Relaxed point defects in LuBi3O6 (R-3)

Each is one defect in a periodic cell, named by the atoms that it adds and removes. Nearby atoms may have rearranged, and its site needn't be the most stable one. Unless it was free, the lattice is the bulk crystal's, which may come from another functional.

One interstitial H atom (Bi18HLu6O36, charge +1), loosely relaxed in r2SCAN:
61
Lattice="5.1682 -8.9515 0 -5.1682 -8.9515 0 0 0 -10.9509" pbc="T T T"
Lu 0.016 -0.027 -10.876
O -1.345 -13.197 -10.433
O -0.39 -10.156 -10.371
O 1.817 -12.535 -10.265
Bi 0.826 -8.435 -9.557
Bi 1.706 -4.044 -9.558
O 3.504 -8.728 -9.4
O -4.07 -7.659 -9.362
Bi -2.526 -5.525 -9.44
O 0.626 -1.578 -9.428
Lu 0.005 -11.969 -9.124
Bi -1.025 -15.713 -8.656
Bi 3.718 -10.966 -8.699
Bi -2.729 -9.235 -8.671
O -0.989 -7.494 -8.658
O 1.803 -6.082 -8.682
O -0.765 -4.383 -8.648
O 0.838 -13.7 -7.954
O -1.892 -11.913 -7.979
O 1.155 -10.419 -8.034
Lu 0.024 -6 -7.325
O -0.844 -16.215 -6.619
O 4.058 -10.588 -6.647
O -3.264 -9.137 -6.629
Bi 1.459 -9.974 -5.982
O 0.834 -7.625 -6.035
O -1.838 -5.931 -6.049
Bi 0.984 -14.186 -5.898
Bi -2.411 -11.733 -5.936
O 1.002 -4.568 -5.928
Lu 5.126 -8.996 -5.51
O -0.616 -10.397 -5.328
O 1.712 -12.229 -5.169
Bi -1.723 -7.966 -5.158
O -1.049 -13.226 -5.073
Bi 2.49 -6.52 -5.078
Bi -0.838 -3.581 -5.1
O 3.296 -8.516 -4.281
O -3.803 -7.749 -4.333
O 0.357 -1.858 -4.304
Lu 0.062 -11.835 -3.717
O -1.392 -7.338 -2.966
O 1.697 -6.631 -3.023
O -0.564 -4.091 -2.918
O 0.98 -10.106 -2.657
O -1.636 -11.617 -2.301
Bi 2.485 -8.59 -2.261
Bi -3.455 -7.047 -2.307
O 0.71 -13.338 -2.237
Bi 0.74 -2.36 -2.246
Lu -0.011 -5.981 -1.824
Bi -1.674 -13.688 -1.536
Bi 2.498 -12.501 -1.356
O 4.202 -10.3 -1.354
Bi -0.941 -9.533 -1.447
O -3.43 -8.99 -1.32
O 1.348 -4.561 -0.773
O -0.535 -15.92 -0.742
O 0.516 -7.82 -0.712
O -1.941 -5.529 -0.724
H -0.016 -15.266 -0.246

One interstitial H atom (Bi18HLu6O36, charge -1), loosely relaxed in r2SCAN:
61
Lattice="5.1682 -8.9515 0 -5.1682 -8.9515 0 0 0 -10.9509" pbc="T T T"
Lu -5.147 -8.913 -10.933
H 1.994 -9.938 -10.718
O 1.709 -12.513 -10.366
O -1.362 -13.181 -10.341
O -0.607 -10.068 -10.283
Bi 1.107 -8.64 -9.682
O -4.016 -7.574 -9.581
Bi -2.501 -5.513 -9.507
Bi 1.711 -3.981 -9.497
O 0.58 -1.579 -9.53
O 3.582 -8.6 -9.354
Lu -0.011 -11.926 -9.137
Bi -0.937 -15.549 -8.688
Bi 3.75 -10.929 -8.732
Bi -2.619 -9.11 -8.711
O -0.719 -4.36 -8.626
O 1.949 -5.953 -8.492
O -1.269 -7.338 -8.45
O 0.705 -13.656 -7.955
O -1.883 -11.702 -7.968
O 1.18 -10.409 -8.017
Lu 0.055 -6.02 -7.348
O -0.579 -16.061 -6.66
O 4.003 -10.407 -6.695
O -3.227 -9.265 -6.637
Bi 0.896 -14.174 -5.907
Bi -2.411 -11.541 -5.929
Bi 1.532 -10.004 -5.944
O 0.739 -7.556 -5.866
O 1.033 -4.558 -5.877
O -1.627 -5.737 -5.795
Lu -5.141 -8.941 -5.527
O -1.017 -13.265 -5.17
O 1.685 -12.133 -5.186
O -0.6 -10.355 -5.192
Bi -1.617 -7.833 -5.079
Bi 2.467 -6.395 -5.071
Bi -0.815 -3.658 -5.071
O 3.363 -8.466 -4.341
O -3.826 -7.579 -4.322
O 0.531 -1.759 -4.288
Lu 0.005 -11.935 -3.679
O -1.335 -7.372 -2.962
O 1.885 -6.354 -2.992
O -0.511 -4.136 -2.979
O 0.822 -13.52 -2.402
O -1.763 -11.826 -2.383
O 1.005 -10.54 -2.327
Bi 2.757 -8.551 -2.266
Bi 0.841 -2.275 -2.253
Bi -3.571 -7.042 -2.247
Lu 0.006 -5.975 -1.828
O 4.167 -10.26 -1.458
Bi -0.816 -9.554 -1.45
O -0.71 -16.323 -1.395
Bi -1.691 -13.836 -1.448
Bi 2.445 -12.398 -1.423
O -3.462 -9.138 -1.412
O 0.505 -7.867 -0.785
O -1.842 -5.507 -0.677
O 1.388 -4.71 -0.646

One interstitial H atom (Bi18HLu6O36, charge +1), loosely relaxed in HSE06:
61
Lattice="5.1682 -8.9515 0 -5.1682 -8.9515 0 0 0 -10.9509" pbc="T T T"
Lu -5.123 -8.972 -10.854
O -1.35 -13.176 -10.472
O -0.435 -10.152 -10.426
O 1.8 -12.531 -10.305
Bi 0.776 -8.479 -9.59
Bi 1.773 -4.073 -9.582
O 3.519 -8.759 -9.354
Bi -2.57 -5.454 -9.445
O 0.618 -1.606 -9.398
O -4.087 -7.679 -9.266
Lu 0 -11.954 -9.152
Bi 3.813 -11.008 -8.676
O 1.805 -6.094 -8.719
Bi -1.112 -15.786 -8.632
Bi -2.719 -9.15 -8.62
O -0.975 -7.566 -8.63
O -0.82 -4.407 -8.643
O 1.033 -13.557 -7.954
O -1.877 -12.138 -7.985
O 0.948 -10.293 -8.048
Lu 0.026 -6.015 -7.336
O -0.936 -1.741 -6.651
O -3.261 -8.993 -6.607
O 4.115 -7.407 -6.619
O 0.916 -7.65 -6.09
O -1.85 -5.986 -6.067
Bi -2.401 -11.842 -5.976
Bi 1.375 -9.898 -6.037
O 1.007 -4.52 -6.001
Bi 1.072 -14.142 -5.94
Lu 5.13 -9.007 -5.484
O -0.59 -10.411 -5.38
O 1.739 -12.281 -5.168
O -1.02 -13.227 -5.115
Bi -1.795 -7.955 -5.123
Bi 2.535 -6.595 -5.07
Bi -0.8 -3.532 -5.136
O -3.802 -7.783 -4.277
O 0.362 -1.876 -4.299
O 3.329 -8.483 -4.22
Lu 0.084 -11.818 -3.743
O 1.603 -6.743 -3.055
O -1.47 -7.229 -2.967
O -0.526 -4.042 -2.898
O 0.994 -10.074 -2.709
O 0.73 -13.314 -2.259
O -1.611 -11.652 -2.327
Bi -3.464 -6.996 -2.259
Bi 2.436 -8.576 -2.24
Bi 0.741 -2.398 -2.244
Lu -0.031 -5.967 -1.833
Bi -1.642 -13.681 -1.564
Bi -0.983 -9.512 -1.475
Bi 2.491 -12.472 -1.385
O 4.285 -10.325 -1.316
O -3.312 -8.851 -1.148
O -1.971 -5.469 -0.772
O 1.401 -4.567 -0.823
O 0.403 -7.835 -0.737
O -0.583 -15.9 -0.595
H -0.029 -15.243 -0.154

One interstitial H atom (Bi18HLu6O36, atomic moments summing to 0.7 μB), loosely relaxed in HSE06:
61
Lattice="5.1682 -8.9515 0 -5.1682 -8.9515 0 0 0 -10.9509" pbc="T T T"
Lu -4.957 -9.074 -10.842
O -1.574 -13.031 -10.415
O -0.515 -10.089 -10.358
O 1.676 -12.589 -10.339
Bi 0.827 -8.418 -9.536
Bi -2.661 -5.45 -9.496
O 0.549 -1.821 -9.495
O 3.605 -8.829 -9.398
Bi 1.658 -4.056 -9.421
Lu -0.082 -11.942 -9.164
O -4.102 -7.748 -9.242
Bi -1.037 -15.822 -8.673
Bi 3.732 -11.01 -8.679
O 1.74 -6.244 -8.669
Bi -2.619 -9.184 -8.575
O -0.961 -4.447 -8.582
O -0.959 -7.674 -8.481
O 0.758 -13.709 -8.017
O 1.018 -10.388 -8.022
O -1.887 -11.845 -7.882
Lu -0.013 -6.023 -7.282
O -0.901 -16.274 -6.657
O -0.966 -1.695 -6.652
O -3.197 -9.068 -6.561
Bi 0.964 -14.14 -5.966
Bi 1.403 -9.974 -6.008
O -1.857 -5.943 -6.014
O 0.931 -4.462 -6.016
Bi -2.344 -11.724 -5.854
O 0.802 -7.557 -5.881
Lu -5.154 -8.944 -5.502
O 1.684 -12.176 -5.441
O -0.564 -10.404 -5.248
Bi -0.835 -3.498 -5.176
O -0.99 -13.225 -5.072
Bi -1.751 -7.882 -5.059
Bi 2.47 -6.543 -4.969
O -3.816 -7.68 -4.252
O 0.407 -1.856 -4.35
O 3.393 -8.435 -4.225
Lu 0.218 -11.872 -3.695
O -1.449 -7.099 -2.984
O 1.708 -6.609 -2.95
O 1.435 -10.388 -2.756
O -0.582 -3.97 -2.839
O 1.25 -13.483 -2.665
Bi 0.807 -2.403 -2.338
O -1.342 -11.574 -2.185
Bi 2.648 -8.695 -2.229
Bi -3.459 -6.862 -2.225
Lu -0.027 -5.954 -1.781
Bi -1.996 -13.539 -1.587
O 4.351 -10.176 -1.501
Bi 2.627 -12.412 -1.426
Bi -0.983 -9.452 -1.393
O -0.562 -16.314 -0.999
O -3.072 -8.923 -1.014
H -0.711 -15.404 -0.701
O -1.945 -5.463 -0.723
O 0.31 -7.705 -0.566
O 1.187 -4.498 -0.58

One interstitial H atom (Bi18HLu6O36, charge -1), loosely relaxed in HSE06:
61
Lattice="5.1682 -8.9515 0 -5.1682 -8.9515 0 0 0 -10.9509" pbc="T T T"
Lu 0.009 -17.884 -10.922
H 2.014 -9.904 -10.716
O -1.4 -13.129 -10.367
O 1.671 -12.553 -10.399
O -0.559 -10.076 -10.299
Bi 1.124 -8.665 -9.684
O -4.068 -7.604 -9.508
Bi -2.542 -5.463 -9.505
Bi 1.774 -3.997 -9.492
O 0.523 -1.621 -9.547
O 3.57 -8.576 -9.328
Lu -0.016 -11.925 -9.14
Bi -0.944 -15.597 -8.662
Bi 3.777 -10.984 -8.695
Bi -2.627 -9.042 -8.675
O -0.842 -4.357 -8.579
O 1.932 -5.948 -8.512
O -1.284 -7.35 -8.4
O 0.828 -13.617 -7.954
O -1.884 -11.801 -7.954
O 1.105 -10.371 -8.008
Lu 0.045 -6.006 -7.339
O -0.619 -16.081 -6.654
O 4.11 -10.485 -6.694
O -3.214 -9.183 -6.648
Bi 1.464 -10.014 -5.956
Bi 0.934 -14.127 -5.92
Bi -2.389 -11.615 -5.931
O 1.027 -4.497 -5.917
O 0.759 -7.525 -5.843
O -1.626 -5.741 -5.768
Lu -5.122 -8.946 -5.538
O -1 -13.245 -5.226
O 1.655 -12.119 -5.231
O -0.579 -10.363 -5.213
Bi -1.634 -7.808 -5.076
Bi 2.489 -6.436 -5.055
Bi -0.779 -3.623 -5.073
O 3.407 -8.412 -4.317
O -3.796 -7.609 -4.307
O 0.537 -1.773 -4.286
Lu -0.005 -11.94 -3.664
O -1.371 -7.339 -2.955
O 1.91 -6.326 -2.985
O -0.454 -4.101 -2.975
O 0.913 -13.513 -2.477
O -1.833 -11.927 -2.477
O 0.947 -10.546 -2.3
Bi 2.795 -8.572 -2.26
Bi -3.549 -7.063 -2.257
Bi 0.842 -2.275 -2.268
Lu 0.007 -5.966 -1.837
Bi -1.744 -13.868 -1.47
O 4.174 -10.227 -1.517
O -0.773 -16.344 -1.351
Bi 2.461 -12.43 -1.437
Bi -0.789 -9.536 -1.424
O -3.474 -9.101 -1.396
O 0.45 -7.871 -0.773
O -1.819 -5.44 -0.689
O 1.414 -4.752 -0.634

F in place of one O atom (Bi18FLu6O35, charge +1), loosely relaxed in r2SCAN:
60
Lattice="5.1682 -8.9515 0 -5.1682 -8.9515 0 0 0 -10.9509" pbc="T T T"
Lu -5.123 -9.003 -10.87
O -1.347 -13.2 -10.368
O -0.378 -10.161 -10.386
O 1.804 -12.536 -10.282
Bi 0.847 -8.439 -9.558
Bi -2.543 -5.498 -9.474
Bi 1.719 -4.044 -9.521
O 0.617 -1.628 -9.454
O 3.526 -8.733 -9.408
O -4.053 -7.672 -9.411
Lu 0.012 -11.96 -9.112
Bi -0.996 -15.706 -8.688
Bi 3.746 -10.973 -8.681
Bi -2.691 -9.208 -8.665
O -0.971 -7.538 -8.623
O 1.817 -6.102 -8.644
O -0.784 -4.391 -8.645
O 0.832 -13.699 -7.964
O -1.901 -11.892 -7.975
O 1.104 -10.372 -8.025
Lu 0.014 -5.999 -7.317
O -0.823 -16.207 -6.648
O 4.135 -10.597 -6.638
O -3.249 -9.078 -6.633
Bi 1.427 -9.97 -5.968
O 0.778 -7.6 -5.96
O -1.838 -5.916 -6.039
Bi 0.99 -14.178 -5.907
Bi -2.413 -11.726 -5.927
O 0.989 -4.531 -5.944
Lu 5.149 -8.966 -5.51
O -0.617 -10.392 -5.288
O 1.699 -12.201 -5.22
O -1.067 -13.234 -5.087
Bi -1.718 -7.933 -5.126
Bi 2.49 -6.512 -5.065
Bi -0.824 -3.548 -5.092
O 3.304 -8.509 -4.292
O -3.82 -7.688 -4.3
O 0.406 -1.835 -4.298
Lu 0.067 -11.878 -3.712
O -1.42 -7.257 -2.955
O 1.761 -6.581 -2.999
O -0.547 -4.064 -2.895
O 0.999 -10.184 -2.625
O 0.844 -13.41 -2.354
O -1.598 -11.707 -2.256
Bi 2.525 -8.625 -2.259
Bi -3.458 -7.029 -2.262
Bi 0.779 -2.338 -2.245
Lu 0.02 -5.966 -1.825
Bi -1.64 -13.734 -1.459
Bi -0.897 -9.555 -1.452
Bi 2.54 -12.485 -1.383
O 4.211 -10.271 -1.402
O -3.418 -9.027 -1.32
F -0.743 -16.177 -0.912
O 1.413 -4.587 -0.757
O 0.491 -7.833 -0.727
O -1.891 -5.497 -0.713

F in place of one O atom (Bi18FLu6O35, charge -1), loosely relaxed in r2SCAN:
60
Lattice="5.1682 -8.9515 0 -5.1682 -8.9515 0 0 0 -10.9509" pbc="T T T"
O -0.398 -10.143 -10.377
O -1.358 -13.188 -10.338
O 1.844 -12.51 -10.267
Bi 0.855 -8.396 -9.634
Bi -2.473 -5.523 -9.534
Bi 1.694 -4.039 -9.486
O 3.544 -8.725 -9.355
O -4.047 -7.697 -9.443
O 0.637 -1.532 -9.365
Lu 0.032 -11.944 -9.115
Bi -0.833 -15.642 -8.758
O -0.714 -4.39 -8.752
Bi 3.694 -10.871 -8.669
Bi -2.743 -9.279 -8.68
O -0.916 -7.476 -8.722
O 1.829 -6.063 -8.626
O 0.716 -13.741 -7.998
O 1.155 -10.371 -8.012
O -1.862 -11.772 -7.926
Lu -0.006 -5.963 -7.348
O -0.515 -16.042 -6.693
O 4.022 -10.457 -6.622
O -3.242 -9.209 -6.62
O -1.896 -5.966 -6.163
O 0.952 -4.474 -5.969
Bi 0.953 -14.271 -5.937
Bi -2.383 -11.641 -5.875
Bi 1.474 -9.949 -5.902
O 0.645 -7.503 -5.92
Lu -0.011 -17.848 -5.499
O 1.74 -12.086 -5.187
O -0.595 -10.459 -5.158
Bi 2.459 -6.377 -5.152
O -1.097 -13.286 -5.093
Bi -1.651 -7.892 -5.118
Bi -0.855 -3.495 -5.061
O 3.313 -8.328 -4.486
O -3.843 -7.529 -4.371
O 0.275 -1.751 -4.231
Lu 0.115 -12.054 -3.674
O -1.46 -7.054 -3.082
O 1.826 -6.26 -3.066
O -0.59 -4.101 -2.966
O 0.974 -13.744 -2.639
Bi 2.086 -8.561 -2.558
Bi -3.483 -6.909 -2.297
O -1.608 -11.85 -2.249
Bi 0.874 -2.356 -2.209
O 1.039 -10.844 -2.043
Lu -0.036 -5.923 -1.866
Bi -0.842 -9.687 -1.49
Bi -1.708 -13.859 -1.411
Bi 2.577 -12.359 -1.381
O -3.563 -9.283 -1.407
O -0.88 -1.816 -1.016
O 0.43 -7.826 -0.786
O -1.878 -5.616 -0.677
O 1.386 -4.663 -0.677
F -0.483 -15.959 -0.617
Lu -0.048 -0.085 -0.002

F in place of one O atom (Bi18FLu6O35, atomic moments summing to 0.7 μB), loosely relaxed in r2SCAN:
60
Lattice="5.1682 -8.9515 0 -5.1682 -8.9515 0 0 0 -10.9509" pbc="T T T"
Lu 0.023 -0.085 -10.928
O -0.443 -10.157 -10.382
O -1.365 -13.227 -10.303
O 1.815 -12.506 -10.297
Bi 0.847 -8.4 -9.62
Bi -2.496 -5.49 -9.539
Bi 1.675 -4.051 -9.459
O 3.542 -8.743 -9.388
O -4.052 -7.688 -9.443
O 0.634 -1.57 -9.365
Lu 0.014 -11.956 -9.111
Bi -0.879 -15.665 -8.749
Bi 3.702 -10.882 -8.676
Bi -2.729 -9.266 -8.668
O -0.927 -7.5 -8.694
O -0.725 -4.399 -8.734
O 1.806 -6.108 -8.632
O 0.737 -13.748 -8.01
O 1.122 -10.369 -8.017
O -1.876 -11.787 -7.918
Lu -0.012 -5.98 -7.33
O -0.605 -16.062 -6.684
O 3.999 -10.45 -6.624
O -3.253 -9.184 -6.619
O -1.889 -5.936 -6.124
O 0.956 -4.467 -5.972
Bi 0.958 -14.255 -5.946
Bi -2.401 -11.652 -5.87
Bi 1.457 -9.987 -5.937
O 0.657 -7.514 -5.882
Lu -0.016 -17.849 -5.501
O 1.701 -12.129 -5.252
O -1.116 -13.28 -5.074
O -0.593 -10.431 -5.137
Bi -1.671 -7.896 -5.126
Bi 2.47 -6.407 -5.121
Bi -0.852 -3.503 -5.074
O 3.336 -8.342 -4.399
O -3.842 -7.529 -4.351
O 0.3 -1.758 -4.258
Lu 0.107 -12.043 -3.692
O -1.43 -7.125 -3.049
O 1.847 -6.32 -3.014
O -0.598 -4.093 -2.954
O 1.046 -13.688 -2.618
Bi 2.239 -8.548 -2.442
Bi -3.46 -6.916 -2.291
O -1.549 -11.82 -2.19
O 1.058 -10.673 -2.225
Bi 0.858 -2.34 -2.234
Lu -0.021 -5.928 -1.854
Bi -0.899 -9.705 -1.468
Bi -1.711 -13.829 -1.378
Bi 2.568 -12.372 -1.422
O -3.46 -9.284 -1.353
O -0.894 -1.659 -1.163
F -0.59 -16.074 -0.776
O 0.495 -7.835 -0.803
O -1.875 -5.55 -0.704
O 1.385 -4.624 -0.679

F in place of one O atom (Bi18FLu6O35, charge +1), loosely relaxed in HSE06:
60
Lattice="5.1682 -8.9515 0 -5.1682 -8.9515 0 0 0 -10.9509" pbc="T T T"
Lu -5.098 -9.009 -10.845
O -1.341 -13.182 -10.418
O -0.407 -10.148 -10.415
O 1.79 -12.534 -10.313
Bi 0.8 -8.467 -9.571
Bi 1.768 -4.069 -9.557
Bi -2.579 -5.454 -9.467
O 3.542 -8.756 -9.365
O 0.612 -1.631 -9.399
O -4.085 -7.686 -9.29
Lu 0.009 -11.952 -9.136
Bi -1.045 -15.77 -8.652
Bi 3.797 -10.995 -8.658
O 1.809 -6.077 -8.699
Bi -2.699 -9.147 -8.61
O -0.963 -7.571 -8.628
O -0.838 -4.41 -8.642
O 0.951 -13.613 -7.96
O -1.891 -12.056 -7.991
O 0.987 -10.311 -8.04
Lu 0.015 -6.01 -7.332
O -3.237 -8.991 -6.595
O 4.216 -7.338 -6.628
O -0.939 -1.701 -6.638
O 0.896 -7.625 -6.065
Bi -2.395 -11.799 -5.972
Bi 1.378 -9.928 -6.02
O -1.848 -5.979 -6.047
O 0.982 -4.519 -5.977
Bi 1.043 -14.141 -5.936
Lu -0.015 -0.029 -5.485
O -0.609 -10.411 -5.37
O 1.713 -12.232 -5.225
O -1.031 -13.218 -5.121
Bi -1.786 -7.931 -5.097
Bi 2.518 -6.572 -5.087
Bi -0.791 -3.523 -5.125
O 0.395 -1.866 -4.301
O 3.343 -8.48 -4.243
O -3.801 -7.761 -4.231
Lu 0.085 -11.84 -3.732
O 1.627 -6.735 -3.059
O -1.479 -7.203 -2.933
O -0.515 -4.039 -2.889
O 0.979 -10.102 -2.71
O 0.847 -13.354 -2.342
O -1.569 -11.727 -2.268
Bi 2.464 -8.603 -2.279
Bi 0.774 -2.392 -2.259
Bi -3.464 -6.996 -2.213
Lu -0.004 -5.963 -1.828
Bi -1.595 -13.713 -1.486
Bi -0.956 -9.513 -1.454
Bi 2.53 -12.468 -1.388
O 4.315 -10.303 -1.37
O -3.292 -8.874 -1.133
O 1.459 -4.598 -0.826
F -0.717 -16.127 -0.732
O 0.388 -7.838 -0.724
O -1.924 -5.448 -0.747

F in place of one O atom (Bi18FLu6O35, atomic moments summing to 0.7 μB), loosely relaxed in HSE06:
60
Lattice="5.1682 -8.9515 0 -5.1682 -8.9515 0 0 0 -10.9509" pbc="T T T"
Lu -4.997 -8.911 -10.902
O -1.398 -13.085 -10.452
O -0.37 -10.15 -10.369
O 1.83 -12.491 -10.285
Bi 0.777 -8.449 -9.555
Bi 1.712 -4.07 -9.582
Bi -2.57 -5.468 -9.502
O 0.583 -1.612 -9.454
O 3.583 -8.767 -9.389
O -4.1 -7.675 -9.2
Lu 0.003 -11.945 -9.119
Bi -1.011 -15.782 -8.659
Bi 3.766 -10.929 -8.708
Bi -2.701 -9.229 -8.686
O 1.777 -6.09 -8.747
O -0.828 -4.46 -8.688
O -0.963 -7.62 -8.545
O 0.973 -13.638 -7.988
O -1.88 -11.986 -7.969
O 1.051 -10.356 -7.995
Lu 0.036 -6.023 -7.337
O 4.161 -10.641 -6.665
O -3.196 -9.166 -6.623
O 4.246 -7.363 -6.641
O 0.955 -7.638 -6.074
Bi 1.443 -9.961 -5.975
O -1.784 -5.949 -6.014
O 1.004 -4.543 -5.978
Bi 1.04 -14.15 -5.931
Bi -2.373 -11.792 -5.946
Lu 0.016 -0.065 -5.533
O -0.586 -10.381 -5.317
O -0.954 -13.239 -5.161
O 1.694 -12.254 -5.19
Bi -1.744 -7.979 -5.156
Bi -0.796 -3.569 -5.148
Bi 2.52 -6.571 -5.038
O -3.755 -7.811 -4.361
O 0.454 -1.91 -4.351
O 3.431 -8.462 -4.219
Lu 0.039 -11.795 -3.708
O 1.585 -6.751 -3.078
O -0.478 -4.058 -2.95
O -1.465 -7.38 -2.925
O 1.32 -10.281 -2.803
O -1.828 -11.826 -2.507
Bi -3.449 -6.686 -2.479
Bi 2.593 -8.687 -2.276
Bi 0.792 -2.412 -2.299
O 0.618 -13.174 -2.071
Lu -0.032 -5.988 -1.859
Bi -1.635 -13.715 -1.503
O 4.348 -10.09 -1.508
Bi 2.466 -12.395 -1.37
Bi -1.065 -9.435 -1.367
O -2.018 -5.436 -0.852
O 1.362 -4.611 -0.785
O -3.006 -9.089 -0.663
F -0.721 -16.002 -0.586
O 0.128 -7.746 -0.578

F in place of one O atom (Bi18FLu6O35, charge -1), relaxed in HSE06:
60
Lattice="5.1682 -8.9515 0 -5.1682 -8.9515 0 0 0 -10.9509" pbc="T T T"
O -0.402 -10.13 -10.383
O -1.386 -13.177 -10.334
O 1.818 -12.541 -10.323
Bi 0.818 -8.415 -9.617
Bi -2.465 -5.484 -9.549
Bi 1.704 -4.057 -9.475
O -4.091 -7.718 -9.419
O 3.535 -8.725 -9.305
O 0.604 -1.503 -9.337
Lu 0.026 -11.953 -9.115
Bi -0.834 -15.671 -8.753
O -0.751 -4.398 -8.762
Bi -2.788 -9.264 -8.682
O -0.903 -7.482 -8.734
Bi 3.718 -10.853 -8.643
O 1.818 -6.021 -8.607
O 0.751 -13.708 -7.996
O 1.101 -10.371 -7.986
O -1.873 -11.793 -7.929
Lu -0.019 -5.949 -7.34
O -0.505 -16.033 -6.694
O 4.049 -10.45 -6.62
O -3.229 -9.193 -6.626
O -1.915 -6.001 -6.176
Bi 0.964 -14.255 -5.966
O 0.9 -4.395 -5.993
Bi -2.373 -11.654 -5.899
Bi 1.424 -9.982 -5.904
O 0.66 -7.463 -5.893
Lu 0.005 -17.838 -5.503
O -1.087 -13.273 -5.151
O 1.692 -12.071 -5.238
O -0.598 -10.467 -5.167
Bi -1.669 -7.884 -5.132
Bi 2.466 -6.405 -5.148
Bi -0.824 -3.465 -5.034
O 3.378 -8.241 -4.454
O -3.804 -7.555 -4.359
O 0.247 -1.73 -4.19
Lu 0.101 -12.095 -3.685
O -1.464 -7.067 -3.079
O 1.868 -6.295 -3.047
O -0.513 -4.118 -2.976
O 1.068 -13.761 -2.734
Bi 2.141 -8.544 -2.563
O -1.605 -11.88 -2.255
Bi -3.469 -6.906 -2.322
Bi 0.883 -2.325 -2.187
O 1.009 -10.881 -2.02
Lu -0.02 -5.937 -1.876
Bi -0.758 -9.709 -1.502
Bi -1.735 -13.862 -1.392
Bi 2.6 -12.386 -1.403
O -3.67 -9.261 -1.44
O -0.874 -1.873 -0.984
O 0.465 -7.876 -0.801
O -1.832 -5.571 -0.674
O 1.411 -4.72 -0.656
F -0.537 -15.92 -0.519
Lu 5.061 -9.032 -0.022
